Relaxed surfaces of FAg14Pt8 (R-3m)

Miller indices refer to the conventional cell with roughly a = 2.8 Å, c = 159.8 Å. A slab's termination, or an adsorbate's site, needn't be the most stable one. Unless it was free, the lattice is the bulk crystal's, which may come from another functional.

A (0001) slab (28 Ag, 2 F and 16 Pt atoms), relaxed in RPBE:
46
Lattice="2.8725 0 0 0 4.9754 0 0 0 68.8354" pbc="T T F"
F 0 4.821 7.505
Ag 1.436 0.885 9.032
Ag 0 3.298 9.135
Ag 0 1.673 11.488
Ag 1.436 4.166 11.549
Pt 0 0.017 13.917
Pt 1.436 2.5 13.917
Ag 1.436 0.837 16.314
Ag 0 3.327 16.312
Pt 0 1.663 18.704
Pt 1.436 4.152 18.706
Ag 0 0.004 21.099
Ag 1.436 2.492 21.098
Pt 1.436 0.832 23.492
Pt 0 3.319 23.493
Ag 0 1.66 25.884
Ag 1.436 4.148 25.884
Pt 0 0 28.281
Pt 1.436 2.487 28.28
Ag 1.436 0.827 30.679
Ag 0 3.315 30.678
Ag 0 1.656 33.164
Ag 1.436 4.144 33.164
Ag 0 0.002 35.671
Ag 1.436 2.49 35.671
Ag 1.436 0.831 38.156
Ag 0 3.319 38.157
Pt 0 1.659 40.555
Pt 1.436 4.147 40.555
Ag 1.436 2.486 42.951
Ag 0 4.974 42.951
Pt 1.436 0.827 45.344
Pt 0 3.314 45.343
Ag 0 1.654 47.736
Ag 1.436 4.142 47.737
Pt 1.436 2.482 50.129
Pt 0 4.971 50.132
Ag 1.436 0.822 52.522
Ag 0 3.307 52.523
Pt 0 1.642 54.918
Pt 1.436 4.134 54.919
Ag 1.436 2.467 57.286
Ag 0 4.961 57.348
Ag 0 3.335 59.7
Ag 1.436 0.773 59.803
F 0 1.813 61.33

A (0001) slab with O added as an adsorbate (56 Ag, 4 F, 1 O and 32 Pt atoms), relaxed in RPBE with the first 86 atoms held:
93
Lattice="2.8725 4.9754 0 -2.8725 4.9754 0 0 0 68.8354" pbc="T T F"
F 0 4.821 6.255
F 0 9.796 6.255
Ag -1.436 5.861 7.782
Ag 1.436 5.861 7.782
Ag 0 3.298 7.885
Ag 0 8.274 7.885
Ag 0 1.673 10.238
Ag 0 6.648 10.238
Ag -1.436 4.166 10.299
Ag 1.436 4.166 10.299
Pt 0 0.017 12.667
Pt -1.436 2.5 12.667
Pt 1.436 2.5 12.667
Pt 0 4.992 12.667
Ag 0 3.327 15.062
Ag -1.436 5.812 15.064
Ag 1.436 5.812 15.064
Ag 0 8.302 15.062
Pt 0 1.663 17.454
Pt -1.436 4.152 17.456
Pt 1.436 4.152 17.456
Pt 0 6.638 17.454
Ag 0 0.004 19.849
Ag -1.436 2.492 19.848
Ag 1.436 2.492 19.848
Ag 0 4.979 19.849
Pt 0 3.319 22.243
Pt -1.436 5.807 22.242
Pt 1.436 5.807 22.242
Pt 0 8.295 22.243
Ag 0 1.66 24.634
Ag -1.436 4.148 24.634
Ag 1.436 4.148 24.634
Ag 0 6.635 24.634
Pt 0 0 27.031
Pt -1.436 2.487 27.03
Pt 1.436 2.487 27.03
Pt 0 4.975 27.031
Ag 0 3.315 29.428
Ag -1.436 5.803 29.429
Ag 1.436 5.803 29.429
Ag 0 8.29 29.428
Ag 0 1.656 31.914
Ag -1.436 4.144 31.914
Ag 1.436 4.144 31.914
Ag 0 6.632 31.914
Ag 0 0.002 34.421
Ag -1.436 2.49 34.421
Ag 1.436 2.49 34.421
Ag 0 4.977 34.421
Ag 0 3.319 36.907
Ag -1.436 5.807 36.906
Ag 1.436 5.807 36.906
Ag 0 8.294 36.907
Pt 0 1.659 39.305
Pt -1.436 4.147 39.305
Pt 1.436 4.147 39.305
Pt 0 6.634 39.305
Ag 0 4.974 41.701
Ag -1.436 7.461 41.701
Ag 1.436 7.461 41.701
Ag 0 9.95 41.701
Pt 0 3.314 44.093
Pt -1.436 5.802 44.094
Pt 1.436 5.802 44.094
Pt 0 8.29 44.093
Ag 0 1.654 46.486
Ag -1.436 4.142 46.487
Ag 1.436 4.142 46.487
Ag 0 6.63 46.486
Pt 0 4.971 48.882
Pt -1.436 7.457 48.879
Pt 1.436 7.457 48.879
Pt 0 9.946 48.882
Ag 0 3.307 51.273
Ag -1.436 5.797 51.272
Ag 1.436 5.797 51.272
Ag 0 8.282 51.273
Pt 0 1.642 53.668
Pt -1.436 4.134 53.669
Pt 1.436 4.134 53.669
Pt 0 6.617 53.668
Ag -1.436 7.443 56.036
Ag 1.436 7.443 56.036
Ag 0 4.961 56.098
Ag 0 9.936 56.098
Ag 0.044 3.265 58.436
Ag -0.044 8.241 58.436
Ag -1.436 5.862 58.451
O -1.436 4.139 59.663
F 0.029 1.692 60.153
F -0.029 6.668 60.153
Ag 1.436 4.975 60.555

A (0001) slab with O added as an adsorbate (56 Ag, 4 F, 1 O and 32 Pt atoms), relaxed in RPBE with the first 86 atoms held:
93
Lattice="2.8725 4.9754 0 -2.8725 4.9754 0 0 0 68.8354" pbc="T T F"
F 0 4.821 6.255
F 0 9.796 6.255
Ag -1.436 5.861 7.782
Ag 1.436 5.861 7.782
Ag 0 3.298 7.885
Ag 0 8.274 7.885
Ag 0 1.673 10.238
Ag 0 6.648 10.238
Ag -1.436 4.166 10.299
Ag 1.436 4.166 10.299
Pt 0 0.017 12.667
Pt -1.436 2.5 12.667
Pt 1.436 2.5 12.667
Pt 0 4.992 12.667
Ag 0 3.327 15.062
Ag -1.436 5.812 15.064
Ag 1.436 5.812 15.064
Ag 0 8.302 15.062
Pt 0 1.663 17.454
Pt -1.436 4.152 17.456
Pt 1.436 4.152 17.456
Pt 0 6.638 17.454
Ag 0 0.004 19.849
Ag -1.436 2.492 19.848
Ag 1.436 2.492 19.848
Ag 0 4.979 19.849
Pt 0 3.319 22.243
Pt -1.436 5.807 22.242
Pt 1.436 5.807 22.242
Pt 0 8.295 22.243
Ag 0 1.66 24.634
Ag -1.436 4.148 24.634
Ag 1.436 4.148 24.634
Ag 0 6.635 24.634
Pt 0 0 27.031
Pt -1.436 2.487 27.03
Pt 1.436 2.487 27.03
Pt 0 4.975 27.031
Ag 0 3.315 29.428
Ag -1.436 5.803 29.429
Ag 1.436 5.803 29.429
Ag 0 8.29 29.428
Ag 0 1.656 31.914
Ag -1.436 4.144 31.914
Ag 1.436 4.144 31.914
Ag 0 6.632 31.914
Ag 0 0.002 34.421
Ag -1.436 2.49 34.421
Ag 1.436 2.49 34.421
Ag 0 4.977 34.421
Ag 0 3.319 36.907
Ag -1.436 5.807 36.906
Ag 1.436 5.807 36.906
Ag 0 8.294 36.907
Pt 0 1.659 39.305
Pt -1.436 4.147 39.305
Pt 1.436 4.147 39.305
Pt 0 6.634 39.305
Ag 0 4.974 41.701
Ag -1.436 7.461 41.701
Ag 1.436 7.461 41.701
Ag 0 9.95 41.701
Pt 0 3.314 44.093
Pt -1.436 5.802 44.094
Pt 1.436 5.802 44.094
Pt 0 8.29 44.093
Ag 0 1.654 46.486
Ag -1.436 4.142 46.487
Ag 1.436 4.142 46.487
Ag 0 6.63 46.486
Pt 0 4.971 48.882
Pt -1.436 7.457 48.879
Pt 1.436 7.457 48.879
Pt 0 9.946 48.882
Ag 0 3.307 51.273
Ag -1.436 5.797 51.272
Ag 1.436 5.797 51.272
Ag 0 8.282 51.273
Pt 0 1.642 53.668
Pt -1.436 4.134 53.669
Pt 1.436 4.134 53.669
Pt 0 6.617 53.668
Ag -1.436 7.443 56.036
Ag 1.436 7.443 56.036
Ag 0 4.961 56.098
Ag 0 9.936 56.098
Ag 0 8.293 58.373
Ag 0 3.256 58.49
Ag -1.424 5.732 58.582
Ag 1.425 5.731 58.582
F 0.001 6.943 60.092
O 0.001 0.551 60.367
F -0.002 1.865 61.018

A (0001) slab with O added as an adsorbate (56 Ag, 4 F, 1 O and 32 Pt atoms), relaxed in RPBE with the first 86 atoms held:
93
Lattice="2.8725 4.9754 0 -2.8725 4.9754 0 0 0 68.8354" pbc="T T F"
F 0 4.821 6.255
F 0 9.796 6.255
Ag -1.436 5.861 7.782
Ag 1.436 5.861 7.782
Ag 0 3.298 7.885
Ag 0 8.274 7.885
Ag 0 1.673 10.238
Ag 0 6.648 10.238
Ag -1.436 4.166 10.299
Ag 1.436 4.166 10.299
Pt 0 0.017 12.667
Pt -1.436 2.5 12.667
Pt 1.436 2.5 12.667
Pt 0 4.992 12.667
Ag 0 3.327 15.062
Ag -1.436 5.812 15.064
Ag 1.436 5.812 15.064
Ag 0 8.302 15.062
Pt 0 1.663 17.454
Pt -1.436 4.152 17.456
Pt 1.436 4.152 17.456
Pt 0 6.638 17.454
Ag 0 0.004 19.849
Ag -1.436 2.492 19.848
Ag 1.436 2.492 19.848
Ag 0 4.979 19.849
Pt 0 3.319 22.243
Pt -1.436 5.807 22.242
Pt 1.436 5.807 22.242
Pt 0 8.295 22.243
Ag 0 1.66 24.634
Ag -1.436 4.148 24.634
Ag 1.436 4.148 24.634
Ag 0 6.635 24.634
Pt 0 0 27.031
Pt -1.436 2.487 27.03
Pt 1.436 2.487 27.03
Pt 0 4.975 27.031
Ag 0 3.315 29.428
Ag -1.436 5.803 29.429
Ag 1.436 5.803 29.429
Ag 0 8.29 29.428
Ag 0 1.656 31.914
Ag -1.436 4.144 31.914
Ag 1.436 4.144 31.914
Ag 0 6.632 31.914
Ag 0 0.002 34.421
Ag -1.436 2.49 34.421
Ag 1.436 2.49 34.421
Ag 0 4.977 34.421
Ag 0 3.319 36.907
Ag -1.436 5.807 36.906
Ag 1.436 5.807 36.906
Ag 0 8.294 36.907
Pt 0 1.659 39.305
Pt -1.436 4.147 39.305
Pt 1.436 4.147 39.305
Pt 0 6.634 39.305
Ag 0 4.974 41.701
Ag -1.436 7.461 41.701
Ag 1.436 7.461 41.701
Ag 0 9.95 41.701
Pt 0 3.314 44.093
Pt -1.436 5.802 44.094
Pt 1.436 5.802 44.094
Pt 0 8.29 44.093
Ag 0 1.654 46.486
Ag -1.436 4.142 46.487
Ag 1.436 4.142 46.487
Ag 0 6.63 46.486
Pt 0 4.971 48.882
Pt -1.436 7.457 48.879
Pt 1.436 7.457 48.879
Pt 0 9.946 48.882
Ag 0 3.307 51.273
Ag -1.436 5.797 51.272
Ag 1.436 5.797 51.272
Ag 0 8.282 51.273
Pt 0 1.642 53.668
Pt -1.436 4.134 53.669
Pt 1.436 4.134 53.669
Pt 0 6.617 53.668
Ag -1.436 7.443 56.036
Ag 1.436 7.443 56.036
Ag 0 4.961 56.098
Ag 0 9.936 56.098
Ag 0 3.296 58.35
Ag 0 7.275 58.526
O 0 9.539 58.508
Ag -1.445 5.227 59.952
Ag 1.445 5.227 59.952
F 0 2.328 60.294
F 0 5.854 61.385

A (0001) slab (56 Ag, 4 F and 32 Pt atoms), relaxed in RPBE with the first 86 atoms held:
92
Lattice="2.8725 4.9754 0 -2.8725 4.9754 0 0 0 68.8354" pbc="T T F"
F 0 4.821 6.255
F 0 9.796 6.255
Ag -1.436 5.861 7.782
Ag 1.436 5.861 7.782
Ag 0 3.298 7.885
Ag 0 8.274 7.885
Ag 0 1.673 10.238
Ag 0 6.648 10.238
Ag -1.436 4.166 10.299
Ag 1.436 4.166 10.299
Pt 0 0.017 12.667
Pt -1.436 2.5 12.667
Pt 1.436 2.5 12.667
Pt 0 4.992 12.667
Ag 0 3.327 15.062
Ag -1.436 5.812 15.064
Ag 1.436 5.812 15.064
Ag 0 8.302 15.062
Pt 0 1.663 17.454
Pt -1.436 4.152 17.456
Pt 1.436 4.152 17.456
Pt 0 6.638 17.454
Ag 0 0.004 19.849
Ag -1.436 2.492 19.848
Ag 1.436 2.492 19.848
Ag 0 4.979 19.849
Pt 0 3.319 22.243
Pt -1.436 5.807 22.242
Pt 1.436 5.807 22.242
Pt 0 8.295 22.243
Ag 0 1.66 24.634
Ag -1.436 4.148 24.634
Ag 1.436 4.148 24.634
Ag 0 6.635 24.634
Pt 0 0 27.031
Pt -1.436 2.487 27.03
Pt 1.436 2.487 27.03
Pt 0 4.975 27.031
Ag 0 3.315 29.428
Ag -1.436 5.803 29.429
Ag 1.436 5.803 29.429
Ag 0 8.29 29.428
Ag 0 1.656 31.914
Ag -1.436 4.144 31.914
Ag 1.436 4.144 31.914
Ag 0 6.632 31.914
Ag 0 0.002 34.421
Ag -1.436 2.49 34.421
Ag 1.436 2.49 34.421
Ag 0 4.977 34.421
Ag 0 3.319 36.907
Ag -1.436 5.807 36.906
Ag 1.436 5.807 36.906
Ag 0 8.294 36.907
Pt 0 1.659 39.305
Pt -1.436 4.147 39.305
Pt 1.436 4.147 39.305
Pt 0 6.634 39.305
Ag 0 4.974 41.701
Ag -1.436 7.461 41.701
Ag 1.436 7.461 41.701
Ag 0 9.95 41.701
Pt 0 3.314 44.093
Pt -1.436 5.802 44.094
Pt 1.436 5.802 44.094
Pt 0 8.29 44.093
Ag 0 1.654 46.486
Ag -1.436 4.142 46.487
Ag 1.436 4.142 46.487
Ag 0 6.63 46.486
Pt 0 4.971 48.882
Pt -1.436 7.457 48.879
Pt 1.436 7.457 48.879
Pt 0 9.946 48.882
Ag 0 3.307 51.273
Ag -1.436 5.797 51.272
Ag 1.436 5.797 51.272
Ag 0 8.282 51.273
Pt 0 1.642 53.668
Pt -1.436 4.134 53.669
Pt 1.436 4.134 53.669
Pt 0 6.617 53.668
Ag -1.436 7.443 56.036
Ag 1.436 7.443 56.036
Ag 0 4.961 56.098
Ag 0 9.936 56.098
Ag 0 3.344 58.447
Ag 0 8.319 58.447
Ag -1.436 5.758 58.549
Ag 1.436 5.758 58.549
F 0 1.824 60.078
F 0 6.8 60.077

A (0001) slab with O2H added as an adsorbate (56 Ag, 4 F, 1 H, 2 O and 32 Pt atoms), relaxed in RPBE with the first 86 atoms held:
95
Lattice="2.8725 4.9754 0 -2.8725 4.9754 0 0 0 68.8354" pbc="T T F"
F 0 4.821 6.255
F 0 9.796 6.255
Ag -1.436 5.861 7.782
Ag 1.436 5.861 7.782
Ag 0 3.298 7.885
Ag 0 8.274 7.885
Ag 0 1.673 10.238
Ag 0 6.648 10.238
Ag -1.436 4.166 10.299
Ag 1.436 4.166 10.299
Pt 0 0.017 12.667
Pt -1.436 2.5 12.667
Pt 1.436 2.5 12.667
Pt 0 4.992 12.667
Ag 0 3.327 15.062
Ag -1.436 5.812 15.064
Ag 1.436 5.812 15.064
Ag 0 8.302 15.062
Pt 0 1.663 17.454
Pt -1.436 4.152 17.456
Pt 1.436 4.152 17.456
Pt 0 6.638 17.454
Ag 0 0.004 19.849
Ag -1.436 2.492 19.848
Ag 1.436 2.492 19.848
Ag 0 4.979 19.849
Pt 0 3.319 22.243
Pt -1.436 5.807 22.242
Pt 1.436 5.807 22.242
Pt 0 8.295 22.243
Ag 0 1.66 24.634
Ag -1.436 4.148 24.634
Ag 1.436 4.148 24.634
Ag 0 6.635 24.634
Pt 0 0 27.031
Pt -1.436 2.487 27.03
Pt 1.436 2.487 27.03
Pt 0 4.975 27.031
Ag 0 3.315 29.428
Ag -1.436 5.803 29.429
Ag 1.436 5.803 29.429
Ag 0 8.29 29.428
Ag 0 1.656 31.914
Ag -1.436 4.144 31.914
Ag 1.436 4.144 31.914
Ag 0 6.632 31.914
Ag 0 0.002 34.421
Ag -1.436 2.49 34.421
Ag 1.436 2.49 34.421
Ag 0 4.977 34.421
Ag 0 3.319 36.907
Ag -1.436 5.807 36.906
Ag 1.436 5.807 36.906
Ag 0 8.294 36.907
Pt 0 1.659 39.305
Pt -1.436 4.147 39.305
Pt 1.436 4.147 39.305
Pt 0 6.634 39.305
Ag 0 4.974 41.701
Ag -1.436 7.461 41.701
Ag 1.436 7.461 41.701
Ag 0 9.95 41.701
Pt 0 3.314 44.093
Pt -1.436 5.802 44.094
Pt 1.436 5.802 44.094
Pt 0 8.29 44.093
Ag 0 1.654 46.486
Ag -1.436 4.142 46.487
Ag 1.436 4.142 46.487
Ag 0 6.63 46.486
Pt 0 4.971 48.882
Pt -1.436 7.457 48.879
Pt 1.436 7.457 48.879
Pt 0 9.946 48.882
Ag 0 3.307 51.273
Ag -1.436 5.797 51.272
Ag 1.436 5.797 51.272
Ag 0 8.282 51.273
Pt 0 1.642 53.668
Pt -1.436 4.134 53.669
Pt 1.436 4.134 53.669
Pt 0 6.617 53.668
Ag -1.436 7.443 56.036
Ag 1.436 7.443 56.036
Ag 0 4.961 56.098
Ag 0 9.936 56.098
Ag 0.005 8.28 58.438
Ag 0.01 3.292 58.531
Ag -1.443 5.782 58.469
Ag 1.394 5.814 58.538
F 2.822 4.976 60.1
F -0.289 6.801 60.282
O -0.088 3.343 60.828
H -1.291 7.399 61.133
O 0.814 2.875 61.688

A (0001) slab (56 Ag, 4 F and 32 Pt atoms), relaxed in RPBE with the first 86 atoms held:
92
Lattice="2.8725 4.9754 0 -2.8725 4.9754 0 0 0 68.8354" pbc="T T F"
F 0 4.821 6.255
F 0 9.796 6.255
Ag -1.436 5.861 7.782
Ag 1.436 5.861 7.782
Ag 0 3.298 7.885
Ag 0 8.274 7.885
Ag 0 1.673 10.238
Ag 0 6.648 10.238
Ag -1.436 4.166 10.299
Ag 1.436 4.166 10.299
Pt 0 0.017 12.667
Pt -1.436 2.5 12.667
Pt 1.436 2.5 12.667
Pt 0 4.992 12.667
Ag 0 3.327 15.062
Ag -1.436 5.812 15.064
Ag 1.436 5.812 15.064
Ag 0 8.302 15.062
Pt 0 1.663 17.454
Pt -1.436 4.152 17.456
Pt 1.436 4.152 17.456
Pt 0 6.638 17.454
Ag 0 0.004 19.849
Ag -1.436 2.492 19.848
Ag 1.436 2.492 19.848
Ag 0 4.979 19.849
Pt 0 3.319 22.243
Pt -1.436 5.807 22.242
Pt 1.436 5.807 22.242
Pt 0 8.295 22.243
Ag 0 1.66 24.634
Ag -1.436 4.148 24.634
Ag 1.436 4.148 24.634
Ag 0 6.635 24.634
Pt 0 0 27.031
Pt -1.436 2.487 27.03
Pt 1.436 2.487 27.03
Pt 0 4.975 27.031
Ag 0 3.315 29.428
Ag -1.436 5.803 29.429
Ag 1.436 5.803 29.429
Ag 0 8.29 29.428
Ag 0 1.656 31.914
Ag -1.436 4.144 31.914
Ag 1.436 4.144 31.914
Ag 0 6.632 31.914
Ag 0 0.002 34.421
Ag -1.436 2.49 34.421
Ag 1.436 2.49 34.421
Ag 0 4.977 34.421
Ag 0 3.319 36.907
Ag -1.436 5.807 36.906
Ag 1.436 5.807 36.906
Ag 0 8.294 36.907
Pt 0 1.659 39.305
Pt -1.436 4.147 39.305
Pt 1.436 4.147 39.305
Pt 0 6.634 39.305
Ag 0 4.974 41.701
Ag -1.436 7.461 41.701
Ag 1.436 7.461 41.701
Ag 0 9.95 41.701
Pt 0 3.314 44.093
Pt -1.436 5.802 44.094
Pt 1.436 5.802 44.094
Pt 0 8.29 44.093
Ag 0 1.654 46.486
Ag -1.436 4.142 46.487
Ag 1.436 4.142 46.487
Ag 0 6.63 46.486
Pt 0 4.971 48.882
Pt -1.436 7.457 48.879
Pt 1.436 7.457 48.879
Pt 0 9.946 48.882
Ag 0 3.307 51.273
Ag -1.436 5.797 51.272
Ag 1.436 5.797 51.272
Ag 0 8.282 51.273
Pt 0 1.642 53.668
Pt -1.436 4.134 53.669
Pt 1.436 4.134 53.669
Pt 0 6.617 53.668
Ag -1.436 7.443 56.036
Ag 1.436 7.443 56.036
Ag 0 4.961 56.098
Ag 0 9.936 56.098
Ag -0.008 3.289 58.462
Ag -1.445 5.78 58.51
Ag 1.433 5.782 58.518
Ag -0.003 8.274 58.479
F 2.857 4.953 60.137
F -0.023 6.641 60.119
